Relaxed structures from a DFT study of Ti substituting for Ni at the Σ3 (112)[1-10] symmetric tilt grain boundary in CsCl-type NiAl

They can include metastable forms and reference structures, such as a clean host or a free molecule. Learned potentials proposed many of the starting structures, and made any amorphous part.

A periodic cell (Al88Ni87Ti), relaxed in r2SCAN with the first 24 atoms held:
176
Lattice="8.0999 4.9602 0 -8.0999 4.9602 0 0 0 25.9508" pbc="T T T"
Al -1.013 0.835 0
Ni -5.063 3.319 0
Ni -1.013 3.319 0
Ni 3.037 3.319 0
Al -5.063 5.794 0
Al -1.012 5.795 0
Al 3.037 5.795 0
Ni -1.012 8.279 0
Al -3.038 2.48 1.306
Al 1.012 2.48 1.306
Ni -7.088 4.926 1.26
Ni -3.038 4.926 1.26
Ni 1.012 4.926 1.26
Ni 5.063 4.926 1.26
Al -3.037 7.44 1.306
Al 1.012 7.44 1.306
Al -3.038 2.48 24.645
Al 1.012 2.48 24.645
Al -3.037 7.44 24.645
Al 1.012 7.44 24.645
Ni -7.088 4.926 24.691
Ni -3.038 4.926 24.691
Ni 1.012 4.926 24.691
Ni 5.063 4.926 24.691
Ni -1.013 1.644 2.342
Ni -1.013 6.604 2.345
Al -5.063 4.143 2.38
Al -1.013 4.13 2.357
Al 3.038 4.142 2.38
Ni -5.067 6.612 2.357
Ni 3.042 6.612 2.356
Al -1.012 9.101 2.386
Al -3.044 5.799 3.545
Al 1.018 5.799 3.545
Al 1.006 0.834 3.561
Ni -3.029 3.334 3.568
Ni 1.004 3.334 3.569
Ni 5.059 3.334 3.582
Al 5.068 5.795 3.562
Ni 1.016 8.293 3.582
Al -1.013 2.487 4.715
Al 3.025 2.507 4.718
Ni -5.058 4.992 4.726
Ni -1.014 4.966 4.661
Ni 3.032 4.992 4.726
Al -1.013 7.463 4.705
Al 3.049 7.467 4.718
Ni 7.087 4.967 4.762
Ni -3.05 6.652 5.849
Ni 1.024 6.653 5.849
Ni 1.005 1.691 5.884
Al -3.03 4.16 5.888
Al 1.004 4.16 5.889
Al 5.054 4.167 5.903
Ni 5.068 6.652 5.884
Al 1.021 9.128 5.903
Al -1.013 5.755 6.909
Al -1.013 0.836 7.066
Ni -1.013 3.297 7.082
Ni -5.007 3.352 7.081
Ni 2.981 3.352 7.082
Al -5.065 5.814 7.057
Al 3.039 5.814 7.057
Ni -1.012 8.236 7.125
Ni -7.07 4.997 8.234
Ni -2.992 5.019 8.245
Ni 0.967 5.018 8.245
Ni 5.045 4.997 8.234
Al -3.154 7.508 8.19
Al 1.129 7.508 8.191
Al -3.036 2.502 8.254
Al 1.01 2.501 8.254
Ni -1.013 1.649 9.416
Al -1.013 4.031 9.436
Al -5.051 4.147 9.421
Al 3.025 4.146 9.422
Ni -5.087 6.606 9.413
Ti -1.012 6.604 9.351
Ni 3.06 6.604 9.413
Al -1.012 9.2 9.433
Al 1.011 0.823 10.611
Ni 5.088 3.286 10.612
Al 5.064 5.784 10.612
Ni 0.987 8.245 10.613
Ni -3.052 3.293 10.653
Ni 1.027 3.292 10.653
Al -3.117 5.753 10.669
Al 1.091 5.752 10.669
Al -1.013 2.496 11.711
Al 3.043 2.467 11.701
Ni -5.105 4.957 11.732
Ni -1.013 5.032 11.693
Ni 3.08 4.957 11.731
Al 3.031 7.427 11.701
Ni 7.087 5.032 11.752
Al -1.013 7.488 11.787
Ni 1.011 1.635 13.003
Al -3.039 4.118 13.005
Al 1.012 4.118 13.004
Al 5.056 4.119 13.007
Ni -3.038 6.595 13.041
Ni 1.008 6.595 13.039
Ni 5.061 6.596 13.003
Al 1.018 9.079 13.007
Ni -1.014 4.985 14.245
Ni 7.087 4.982 14.25
Al -1.014 2.472 14.312
Al 3.035 2.486 14.309
Ni -5.062 4.999 14.268
Ni 3.035 4.999 14.267
Al -1.013 7.432 14.348
Al 3.037 7.447 14.309
Al 1.01 0.821 15.383
Ni -3.035 3.312 15.356
Ni 1.008 3.313 15.357
Ni 5.059 3.316 15.368
Al -3.036 5.779 15.392
Al 1.01 5.78 15.392
Al 5.064 5.781 15.382
Ni 1.014 8.277 15.368
Ni -1.014 1.637 16.585
Al -5.062 4.134 16.561
Al -1.013 4.132 16.558
Al 3.035 4.134 16.56
Ni -5.065 6.596 16.578
Ni -1.013 6.593 16.595
Ni 3.038 6.596 16.578
Al -1.013 9.097 16.563
Al -3.038 2.475 17.72
Al 1.011 2.475 17.721
Ni -3.035 4.95 17.734
Ni 1.01 4.95 17.734
Ni -7.087 4.952 17.734
Ni 5.061 4.952 17.733
Al -3.04 7.435 17.726
Al 1.014 7.435 17.726
Al -1.013 0.818 18.904
Ni -5.061 3.289 18.875
Ni -1.013 3.291 18.878
Ni 3.035 3.289 18.875
Al -5.062 5.778 18.904
Al -1.014 5.778 18.91
Al 3.035 5.778 18.904
Ni -1.013 8.252 18.878
Ni 1.012 1.667 20.079
Al -3.039 4.14 20.056
Al 1.012 4.14 20.055
Al 5.06 4.14 20.055
Ni -3.04 6.628 20.085
Ni 1.013 6.628 20.085
Ni 5.061 6.627 20.079
Al 1.013 9.1 20.055
Al -1.013 2.483 21.237
Al 3.036 2.485 21.237
Ni -5.063 4.97 21.23
Ni -1.013 4.967 21.23
Ni 3.036 4.97 21.23
Ni 7.086 4.968 21.226
Al -1.013 7.444 21.238
Al 3.038 7.445 21.237
Al 1.011 0.826 22.397
Ni -3.038 3.323 22.376
Ni 1.012 3.323 22.376
Ni 5.062 3.324 22.376
Al -3.038 5.787 22.399
Al 1.012 5.786 22.399
Al 5.062 5.786 22.397
Ni 1.013 8.284 22.376
Ni -1.013 1.644 23.601
Al -5.063 4.135 23.573
Al -1.013 4.135 23.574
Al 3.037 4.135 23.573
Ni -5.063 6.605 23.603
Ni -1.013 6.604 23.603
Ni 3.037 6.605 23.602
Al -1.013 9.095 23.573

A periodic cell (Al88Ni87Ti, net moment 1.2 μB), relaxed in r2SCAN with the first 24 atoms held:
176
Lattice="8.0999 4.9602 0 -8.0999 4.9602 0 0 0 25.9508" pbc="T T T"
Al -1.013 0.835 0
Ni -5.063 3.319 0
Ni -1.013 3.319 0
Ni 3.037 3.319 0
Al -5.063 5.794 0
Al -1.012 5.795 0
Al 3.037 5.795 0
Ni -1.012 8.279 0
Al -3.038 2.48 1.306
Al 1.012 2.48 1.306
Ni -7.088 4.926 1.26
Ni -3.038 4.926 1.26
Ni 1.012 4.926 1.26
Ni 5.063 4.926 1.26
Al -3.037 7.44 1.306
Al 1.012 7.44 1.306
Al -3.038 2.48 24.645
Al 1.012 2.48 24.645
Al -3.037 7.44 24.645
Al 1.012 7.44 24.645
Ni -7.088 4.926 24.691
Ni -3.038 4.926 24.691
Ni 1.012 4.926 24.691
Ni 5.063 4.926 24.691
Ni -5.064 6.604 2.343
Ni -1.013 6.603 2.343
Ni -1.014 1.646 2.351
Al -5.063 4.133 2.377
Al -1.013 4.133 2.378
Al 3.036 4.137 2.38
Ni 3.038 6.606 2.351
Al -1.011 9.098 2.381
Al -3.038 5.783 3.539
Al 1.011 0.83 3.555
Ni -3.037 3.321 3.573
Ni 1.007 3.327 3.581
Ni 5.062 3.324 3.573
Al 1.013 5.789 3.555
Al 5.062 5.789 3.562
Ni 1.018 8.287 3.581
Al -1.017 2.485 4.723
Al 3.032 2.489 4.705
Ni -5.056 4.973 4.715
Ni -1.021 4.973 4.716
Ni 3.034 4.971 4.731
Ni 7.089 4.97 4.731
Al -1.009 7.449 4.705
Al 3.041 7.445 4.723
Ni -3.039 6.62 5.833
Ni 1.016 1.678 5.873
Al -3.038 4.135 5.896
Al 5.062 4.147 5.893
Al 1 4.151 5.901
Ni 1.007 6.638 5.873
Ni 5.061 6.615 5.91
Al 1.023 9.111 5.9
Ni 3.025 3.301 7.048
Al -5.056 5.787 7.042
Al -1.021 5.787 7.043
Ni -1.001 8.263 7.046
Al -1.004 0.831 7.056
Ni -5.057 3.302 7.085
Ni -1.02 3.302 7.085
Al 3.027 5.79 7.057
Al -3.038 7.403 8.13
Al -3.039 2.478 8.246
Al 1.008 2.487 8.236
Ni -3.038 4.941 8.216
Ni -7.036 4.988 8.231
Ni 0.959 4.987 8.233
Al 1.015 7.448 8.236
Ni 5.061 4.93 8.264
Ni -0.999 1.652 9.39
Al -5.056 4.132 9.411
Al -1.021 4.131 9.411
Al 2.93 4.163 9.351
Ni -5.037 6.62 9.401
Ni -1.041 6.62 9.402
Ni 3.021 6.612 9.391
Al -0.907 9.122 9.352
Al 1.009 0.81 10.598
Ni 0.978 3.302 10.628
Ti 5.061 3.33 10.607
Al -3.039 5.691 10.597
Al 1.014 5.771 10.599
Al 5.062 5.9 10.591
Ni 1.045 8.261 10.628
Ni -3.039 3.314 10.651
Al 2.931 2.407 11.734
Al -1.014 2.452 11.694
Ni -5.068 4.944 11.727
Ni -1.009 4.944 11.728
Ni 3.076 4.935 11.708
Ni 7.049 4.934 11.707
Al -0.91 7.368 11.735
Al 3.036 7.413 11.695
Ni 0.972 1.635 13.001
Al -3.039 4.138 13.014
Al 1.006 4.132 12.992
Ni -3.04 6.623 12.953
Ni 1.049 6.594 13
Ni 5.059 6.619 12.997
Al 1.017 9.092 12.992
Al 5.063 4.152 13.108
Al -1.025 2.521 14.308
Al 3.044 2.516 14.327
Ni -5.067 5.037 14.251
Ni -1.012 5.038 14.252
Ni 3.01 5.035 14.259
Ni 7.112 5.036 14.259
Al -1.022 7.477 14.328
Al 3.046 7.481 14.308
Ni 1.007 3.354 15.346
Ni 1.015 8.315 15.346
Al 1.017 0.86 15.392
Ni -3.039 3.346 15.378
Ni 5.06 3.343 15.412
Al -3.039 5.814 15.375
Al 1.006 5.821 15.392
Al 5.062 5.815 15.39
Ni -1.011 1.672 16.582
Al -5.064 4.167 16.557
Al -1.013 4.167 16.557
Al 3.03 4.169 16.566
Ni -5.059 6.625 16.587
Ni -1.019 6.624 16.587
Ni 3.033 6.631 16.582
Al -1.007 9.13 16.565
Al -3.039 2.5 17.724
Al 1.013 2.509 17.72
Ni -7.085 4.987 17.735
Ni -3.038 4.978 17.731
Ni 1.009 4.987 17.735
Ni 5.062 4.977 17.74
Al -3.038 7.459 17.738
Al 1.01 7.469 17.72
Al -1.011 0.843 18.906
Ni -5.064 3.315 18.872
Ni -1.013 3.314 18.872
Ni 3.034 3.315 18.883
Al -5.062 5.801 18.908
Al -1.014 5.801 18.908
Al 3.035 5.803 18.906
Ni -1.01 8.275 18.882
Ni 1.013 1.689 20.081
Al -3.039 4.155 20.054
Al 1.01 4.16 20.056
Al 5.062 4.156 20.058
Ni -3.039 6.641 20.086
Ni 1.01 6.649 20.082
Ni 5.062 6.641 20.078
Al 1.013 9.12 20.055
Al -1.014 2.498 21.236
Al 3.037 2.497 21.239
Ni -5.062 4.982 21.23
Ni -1.016 4.982 21.23
Ni 3.036 4.982 21.229
Ni 7.087 4.982 21.23
Al -1.013 7.457 21.239
Al 3.037 7.458 21.235
Al 1.013 0.835 22.397
Ni -3.038 3.33 22.375
Ni 1.012 3.332 22.375
Ni 5.062 3.331 22.378
Al -3.038 5.793 22.4
Al 1.012 5.795 22.397
Al 5.062 5.795 22.397
Ni 1.013 8.292 22.375
Ni -1.013 1.648 23.602
Al -5.063 4.139 23.573
Al -1.014 4.139 23.573
Al 3.037 4.14 23.573
Ni -5.062 6.609 23.603
Ni -1.013 6.609 23.602
Ni 3.037 6.609 23.601
Al -1.012 9.1 23.573

A periodic cell (Al88Ni87Ti, net moment 1.3 μB), relaxed in r2SCAN with the first 24 atoms held:
176
Lattice="8.0999 4.9602 0 -8.0999 4.9602 0 0 0 25.9508" pbc="T T T"
Al -1.013 0.835 0
Ni -5.063 3.319 0
Ni -1.013 3.319 0
Ni 3.037 3.319 0
Al -5.063 5.794 0
Al -1.012 5.795 0
Al 3.037 5.795 0
Ni -1.012 8.279 0
Al -3.038 2.48 1.306
Al 1.012 2.48 1.306
Ni -7.088 4.926 1.26
Ni -3.038 4.926 1.26
Ni 1.012 4.926 1.26
Ni 5.063 4.926 1.26
Al -3.037 7.44 1.306
Al 1.012 7.44 1.306
Al -3.038 2.48 24.645
Al 1.012 2.48 24.645
Al -3.037 7.44 24.645
Al 1.012 7.44 24.645
Ni -7.088 4.926 24.691
Ni -3.038 4.926 24.691
Ni 1.012 4.926 24.691
Ni 5.063 4.926 24.691
Ni -1.013 1.645 2.344
Ni -1.013 6.606 2.345
Al -5.063 4.143 2.38
Al -1.013 4.132 2.359
Al 3.038 4.142 2.379
Ni -5.067 6.612 2.356
Ni 3.041 6.612 2.356
Al -1.012 9.102 2.386
Al -3.043 5.799 3.545
Al 1.016 5.799 3.545
Al 1.006 0.835 3.561
Ni -3.029 3.334 3.568
Ni 1.004 3.335 3.569
Ni 5.059 3.335 3.58
Al 5.068 5.795 3.561
Ni 1.016 8.294 3.581
Al -1.013 2.489 4.715
Al 3.025 2.508 4.717
Ni -5.058 4.994 4.723
Ni -1.014 4.968 4.668
Ni 3.031 4.994 4.723
Al -1.013 7.463 4.705
Al 3.049 7.469 4.717
Ni 7.087 4.967 4.763
Ni -3.051 6.654 5.848
Ni 1.025 6.655 5.848
Ni 1.006 1.693 5.883
Al -3.03 4.162 5.888
Al 1.004 4.162 5.889
Al 5.052 4.169 5.902
Ni 5.067 6.654 5.883
Al 1.022 9.13 5.901
Al -1.013 5.762 6.923
Al -1.013 0.841 7.066
Ni -1.013 3.301 7.082
Ni -5.008 3.353 7.081
Ni 2.982 3.353 7.082
Al -5.066 5.816 7.055
Al 3.04 5.816 7.055
Ni -1.013 8.253 7.108
Ni -7.071 4.997 8.233
Ni -3.007 5.009 8.24
Ni 0.982 5.008 8.241
Ni 5.046 4.997 8.233
Al -3.149 7.505 8.188
Al 1.123 7.505 8.189
Al -3.036 2.502 8.254
Al 1.01 2.501 8.254
Ni -1.013 1.656 9.415
Al -1.013 4.044 9.436
Al -5.053 4.146 9.421
Al 3.028 4.145 9.421
Ni -5.085 6.605 9.411
Ti -1.013 6.614 9.358
Ni 3.058 6.603 9.411
Al -1.012 9.204 9.429
Al 1.011 0.825 10.61
Ni 5.084 3.293 10.614
Al 5.064 5.786 10.611
Ni 0.991 8.252 10.616
Ni -3.052 3.294 10.651
Ni 1.027 3.292 10.651
Al -3.113 5.753 10.666
Al 1.087 5.753 10.667
Al -1.013 2.497 11.709
Al 3.043 2.466 11.7
Ni -5.104 4.957 11.732
Ni -1.013 5.027 11.707
Ni 3.079 4.958 11.731
Al 3.031 7.427 11.699
Ni 7.087 5.031 11.752
Al -1.013 7.489 11.786
Ni 1.01 1.635 13.002
Al -3.039 4.117 13.005
Al 1.012 4.118 13.005
Al 5.056 4.119 13.006
Ni -3.039 6.594 13.04
Ni 1.009 6.595 13.038
Ni 5.061 6.596 13.002
Al 1.018 9.08 13.006
Al -1.014 2.471 14.311
Al 3.034 2.485 14.308
Ni -5.062 4.998 14.268
Ni -1.014 4.983 14.251
Ni 3.034 4.998 14.266
Ni 7.086 4.981 14.251
Al -1.014 7.43 14.348
Al 3.038 7.445 14.308
Al 1.01 0.82 15.382
Ni -3.035 3.31 15.357
Ni 1.008 3.311 15.357
Ni 5.058 3.315 15.366
Al -3.037 5.778 15.393
Al 1.01 5.779 15.392
Al 5.063 5.78 15.382
Ni 1.015 8.276 15.366
Ni -1.014 1.635 16.584
Al -5.062 4.133 16.56
Al -1.013 4.13 16.559
Al 3.035 4.133 16.56
Ni -5.065 6.595 16.578
Ni -1.013 6.59 16.595
Ni 3.038 6.596 16.577
Al -1.013 9.095 16.563
Al -3.038 2.474 17.721
Al 1.011 2.474 17.721
Ni -3.036 4.949 17.735
Ni 1.01 4.949 17.734
Ni -7.087 4.951 17.733
Ni 5.061 4.951 17.732
Al -3.04 7.434 17.725
Al 1.014 7.434 17.725
Al -1.013 0.817 18.904
Ni -5.061 3.289 18.875
Ni -1.013 3.289 18.878
Ni 3.035 3.289 18.875
Al -5.062 5.777 18.904
Al -1.013 5.777 18.91
Al 3.036 5.777 18.903
Ni -1.013 8.25 18.877
Ni 1.012 1.666 20.08
Al -3.039 4.14 20.056
Al 1.012 4.139 20.056
Al 5.061 4.139 20.055
Ni -3.04 6.628 20.085
Ni 1.013 6.627 20.084
Ni 5.061 6.627 20.08
Al 1.013 9.099 20.055
Al -1.013 2.483 21.237
Al 3.036 2.484 21.237
Ni -5.064 4.969 21.23
Ni -1.014 4.967 21.23
Ni 3.037 4.969 21.23
Ni 7.086 4.968 21.226
Al -1.013 7.443 21.237
Al 3.038 7.444 21.237
Al 1.011 0.826 22.397
Ni -3.038 3.323 22.376
Ni 1.012 3.323 22.376
Ni 5.062 3.324 22.376
Al -3.038 5.786 22.399
Al 1.012 5.786 22.398
Al 5.062 5.786 22.397
Ni 1.013 8.283 22.376
Ni -1.013 1.644 23.602
Al -5.063 4.135 23.573
Al -1.013 4.135 23.574
Al 3.037 4.135 23.573
Ni -5.063 6.605 23.603
Ni -1.013 6.604 23.602
Ni 3.037 6.605 23.602
Al -1.013 9.095 23.572

A slab (Al88Ni87Ti), relaxed in r2SCAN with the first 24 atoms held:
176
Lattice="8.0999 4.9602 0 -8.0999 4.9602 0 0 0 37.57" pbc="T T F"
Al -3.037 2.486 18.064
Al 1.013 2.486 18.064
Ni -7.087 4.933 18.107
Ni -3.037 4.933 18.107
Ni 1.013 4.933 18.107
Ni 5.063 4.933 18.107
Al -3.037 7.446 18.064
Al 1.013 7.446 18.064
Al -1.012 0.849 19.371
Ni -5.062 3.335 19.375
Ni -1.012 3.335 19.375
Ni 3.038 3.335 19.375
Al -5.062 5.809 19.371
Al -1.012 5.809 19.371
Al 3.038 5.809 19.371
Ni -1.012 8.295 19.375
Ni -7.087 4.955 20.629
Ni -3.037 4.955 20.629
Ni 1.013 4.955 20.629
Ni 5.063 4.955 20.629
Al -3.037 2.508 20.678
Al 1.013 2.507 20.678
Al -3.037 7.468 20.678
Al 1.013 7.468 20.678
Al 1.021 4.072 6.507
Al 5.061 4.265 6.543
Al 1.002 9.032 6.507
Al -3.039 4.139 6.563
Ni 1.045 1.547 6.669
Ni 0.977 6.507 6.668
Ni 5.061 6.622 6.659
Al 3.073 2.442 7.506
Al -0.992 2.463 7.518
Al -1.049 7.402 7.507
Al 3.015 7.423 7.518
Ni -5.092 4.942 7.646
Ni -0.985 4.942 7.645
Ni 3.037 4.957 7.59
Ni 7.085 4.957 7.59
Al -3.038 5.809 8.724
Ni -3.037 3.319 8.822
Ni 1.022 3.275 8.822
Ni 5.062 3.309 8.754
Ni 1.003 8.236 8.823
Al 0.997 0.796 8.855
Al 1.027 5.756 8.855
Al 5.062 5.804 8.85
Al 3.047 4.145 9.936
Ni -5.051 6.64 9.919
Ni -1.023 6.64 9.92
Al -1.022 9.105 9.936
Ni -1.014 1.678 9.966
Al -5.066 4.142 9.95
Al -1.009 4.142 9.95
Ni 3.039 6.638 9.966
Al -3.037 2.485 11.147
Al 1.022 2.462 11.139
Ni -3.037 4.965 11.107
Ni 5.063 4.953 11.143
Al -3.037 7.439 11.111
Al 1.004 7.422 11.139
Ni -7.096 4.931 11.157
Ni 1.022 4.931 11.157
Al -1.014 0.83 12.301
Ni -5.071 3.306 12.291
Ni -1.003 3.305 12.291
Ni 3.045 3.301 12.276
Al -5.059 5.791 12.282
Al -1.015 5.791 12.282
Al 3.04 5.79 12.301
Ni -1.019 8.261 12.277
Ni 1.016 1.661 13.481
Al -3.037 4.148 13.452
Al 1.019 4.137 13.47
Al 5.063 4.143 13.465
Ni -3.037 6.631 13.468
Ni 1.01 6.621 13.481
Ni 5.063 6.632 13.484
Al 1.007 9.097 13.47
Al -1.01 2.485 14.648
Al 3.041 2.484 14.642
Ni -5.062 4.969 14.621
Ni -1.012 4.969 14.621
Ni 3.039 4.969 14.635
Ni 7.087 4.969 14.635
Al -1.014 7.444 14.642
Al 3.036 7.445 14.648
Al 1.014 0.83 15.807
Ni -3.036 3.329 15.784
Ni 1.016 3.326 15.79
Ni 5.063 3.329 15.789
Al -3.037 5.792 15.801
Al 1.012 5.79 15.807
Al 5.063 5.793 15.808
Ni 1.011 8.286 15.791
Ni -1.011 1.651 17.019
Al -5.061 4.142 16.983
Al -1.012 4.142 16.983
Al 3.039 4.141 16.987
Ni -5.061 6.611 17.015
Ni -1.013 6.611 17.015
Ni 3.037 6.612 17.019
Al -1.012 9.101 16.987
Ni -1.012 1.669 21.722
Ni -5.063 6.63 21.723
Ni -1.01 6.63 21.723
Ni 3.039 6.63 21.722
Al -5.062 4.16 21.756
Al -1.012 4.16 21.756
Al 3.038 4.161 21.761
Al -1.012 9.121 21.761
Al 1.01 0.85 22.935
Ni -3.037 3.344 22.95
Al -3.037 5.808 22.931
Al 1.017 5.81 22.935
Al 5.063 5.807 22.937
Ni 1.011 3.348 22.955
Ni 5.063 3.344 22.96
Ni 1.016 8.308 22.956
Al -1.013 2.501 24.093
Al 3.036 2.503 24.093
Ni -5.064 4.99 24.104
Ni -1.009 4.99 24.103
Ni 3.038 4.985 24.119
Ni 7.089 4.986 24.118
Al -1.009 7.464 24.093
Al 3.04 7.461 24.093
Ni 1.01 1.682 25.277
Al -3.036 4.158 25.271
Al 1.012 4.163 25.285
Al 5.063 4.164 25.297
Ni -3.037 6.642 25.264
Ni 1.017 6.643 25.278
Ni 5.063 6.639 25.276
Al 1.015 9.123 25.285
Ni -5.063 3.314 26.438
Ni -1.011 3.315 26.438
Ni 3.029 3.312 26.441
Al -5.059 5.807 26.433
Al -1.015 5.807 26.432
Ni -1.003 8.272 26.441
Al -1.012 0.847 26.45
Al 3.038 5.807 26.45
Al -3.037 2.502 27.612
Al 1.001 2.515 27.635
Ni -7.077 5.007 27.623
Ni -3.036 4.991 27.592
Ni 1.004 5.007 27.623
Ni 5.064 5.016 27.647
Al -3.037 7.479 27.62
Al 1.025 7.474 27.636
Al -5.067 4.144 28.745
Al -1.007 4.144 28.745
Al 3.032 4.148 28.741
Al -1.006 9.108 28.742
Ni -1.008 1.674 28.8
Ni -5.085 6.634 28.752
Ni -0.99 6.633 28.752
Ni 3.035 6.635 28.799
Ni -3.038 3.388 29.943
Ni 5.062 3.39 29.944
Ni 1.013 3.359 29.959
Al -3.037 5.889 29.951
Ni 1.012 8.32 29.959
Al 1.016 0.86 30.081
Al 1.009 5.82 30.08
Al 5.063 5.854 30.112
Ni 3.04 4.899 30.928
Ni 7.084 4.899 30.929
Ni -4.968 4.93 30.981
Ni -1.106 4.93 30.982
Al 3.063 2.455 31.113
Al -1.037 7.415 31.113
Al -0.973 2.472 31.156
Al 2.998 7.432 31.156
Ti -3.038 4.182 32.163

A slab (Al88Ni87Ti), relaxed in r2SCAN with the first 24 atoms held:
176
Lattice="8.0999 4.9602 0 -8.0999 4.9602 0 0 0 37.57" pbc="T T F"
Al -3.037 2.486 18.064
Al 1.013 2.486 18.064
Ni -7.087 4.933 18.107
Ni -3.037 4.933 18.107
Ni 1.013 4.933 18.107
Ni 5.063 4.933 18.107
Al -3.037 7.446 18.064
Al 1.013 7.446 18.064
Al -1.012 0.849 19.371
Ni -5.062 3.335 19.375
Ni -1.012 3.335 19.375
Ni 3.038 3.335 19.375
Al -5.062 5.809 19.371
Al -1.012 5.809 19.371
Al 3.038 5.809 19.371
Ni -1.012 8.295 19.375
Ni -7.087 4.955 20.629
Ni -3.037 4.955 20.629
Ni 1.013 4.955 20.629
Ni 5.063 4.955 20.629
Al -3.037 2.508 20.678
Al 1.013 2.507 20.678
Al -3.037 7.468 20.678
Al 1.013 7.468 20.678
Al -3.039 4.103 6.502
Al 1.011 4.103 6.502
Al 5.061 4.103 6.502
Al 1.011 9.063 6.502
Ni 1.011 1.574 6.65
Ni -3.039 6.534 6.65
Ni 1.011 6.534 6.65
Ni 5.061 6.534 6.65
Al -1.014 2.48 7.501
Al 3.036 2.48 7.501
Al -1.014 7.44 7.501
Al 3.036 7.44 7.501
Ni -5.064 4.982 7.604
Ni -1.014 4.982 7.603
Ni 3.036 4.982 7.604
Ni 7.086 4.982 7.604
Al 1.012 0.807 8.839
Ni -3.038 3.287 8.804
Ni 1.012 3.287 8.804
Ni 5.062 3.287 8.804
Al -3.038 5.767 8.839
Al 1.012 5.767 8.839
Al 5.062 5.767 8.839
Ni 1.012 8.247 8.804
Ni -1.013 1.682 9.945
Al -5.063 4.146 9.934
Al -1.013 4.146 9.934
Al 3.037 4.146 9.934
Ni -5.062 6.643 9.945
Ni -1.013 6.643 9.945
Ni 3.037 6.643 9.945
Al -1.013 9.107 9.934
Al -3.038 2.472 11.134
Al 1.012 2.472 11.135
Ni -7.087 4.943 11.143
Ni -3.037 4.943 11.143
Ni 1.012 4.943 11.143
Ni 5.063 4.943 11.144
Al -3.038 7.433 11.135
Al 1.012 7.433 11.135
Al -1.012 0.829 12.291
Ni -5.062 3.303 12.278
Ni -1.012 3.303 12.278
Ni 3.038 3.303 12.278
Al -5.062 5.79 12.291
Al -1.012 5.79 12.291
Al 3.038 5.79 12.291
Ni -1.012 8.263 12.278
Ni 1.013 1.665 13.48
Al -3.037 4.14 13.465
Al 1.013 4.14 13.465
Al 5.063 4.14 13.465
Ni -3.037 6.625 13.48
Ni 1.013 6.625 13.48
Ni 5.063 6.626 13.48
Al 1.013 9.1 13.465
Al -1.012 2.484 14.644
Al 3.038 2.484 14.644
Ni -5.062 4.969 14.628
Ni -1.012 4.968 14.628
Ni 3.038 4.968 14.628
Ni 7.088 4.968 14.628
Al -1.012 7.444 14.644
Al 3.038 7.444 14.644
Al 1.013 0.831 15.806
Ni -3.037 3.327 15.788
Ni 1.014 3.327 15.789
Ni 5.063 3.327 15.788
Al -3.037 5.791 15.806
Al 1.013 5.791 15.806
Al 5.063 5.791 15.806
Ni 1.013 8.287 15.789
Ni -1.012 1.651 17.017
Al -5.062 4.141 16.985
Al -1.012 4.141 16.985
Al 3.038 4.141 16.985
Ni -5.062 6.612 17.017
Ni -1.012 6.612 17.017
Ni 3.038 6.611 17.017
Al -1.012 9.101 16.985
Ni -1.012 1.668 21.721
Ni -5.061 6.629 21.725
Ni -1.012 6.629 21.726
Ni 3.039 6.629 21.72
Al -5.063 4.16 21.757
Al -1.011 4.16 21.757
Al 3.039 4.159 21.759
Al -1.012 9.119 21.759
Al 1.01 0.847 22.933
Ni -3.037 3.349 22.946
Al -3.037 5.813 22.937
Al 1.016 5.807 22.933
Al 5.063 5.809 22.935
Ni 1.015 3.342 22.959
Ni 5.064 3.348 22.959
Ni 1.012 8.303 22.959
Al -1.014 2.498 24.086
Al 3.042 2.5 24.096
Ni -5.062 4.989 24.105
Ni -1.011 4.989 24.105
Ni 3.045 4.985 24.112
Ni 7.081 4.985 24.111
Al -1.015 7.461 24.097
Al 3.04 7.458 24.086
Ni 1.01 1.68 25.27
Al -3.037 4.159 25.266
Al 1.014 4.162 25.283
Al 5.063 4.159 25.305
Ni -3.037 6.64 25.296
Ni 1.015 6.64 25.27
Ni 5.063 6.634 25.277
Al 1.012 9.122 25.283
Al -1.016 0.842 26.44
Ni -5.056 3.312 26.42
Ni -1.018 3.312 26.419
Ni 3.04 3.309 26.44
Al -5.062 5.815 26.445
Al -1.012 5.815 26.445
Al 3.042 5.802 26.44
Ni -1.013 8.27 26.44
Al -3.037 2.504 27.62
Al 1.006 2.514 27.622
Ni -7.07 5.016 27.613
Ni -3.037 4.984 27.58
Ni 0.996 5.016 27.613
Al 1.02 7.474 27.622
Ni 5.063 4.993 27.691
Al -3.037 7.469 27.678
Al -5.047 4.149 28.718
Al -1.027 4.149 28.718
Al 3.016 4.139 28.732
Al -0.991 9.099 28.733
Ni -1.021 1.665 28.766
Ni 3.048 6.625 28.766
Ni -5.069 6.651 28.819
Ni -1.006 6.651 28.82
Ni -3.037 3.355 29.943
Ni 0.96 3.38 29.932
Ni 1.065 8.341 29.933
Al 0.981 0.85 29.999
Al -3.036 5.717 29.997
Al 1.046 5.81 29.998
Al 5.063 5.951 30.116
Ti 5.061 3.369 30.45
Ni 3.056 4.846 30.943
Ni 7.069 4.846 30.943
Ni -5.085 4.94 30.918
Ni -0.987 4.94 30.917
Al -0.999 2.5 31.081
Al 3.024 7.46 31.082
Al 2.716 2.418 31.263
Al -0.692 7.379 31.262
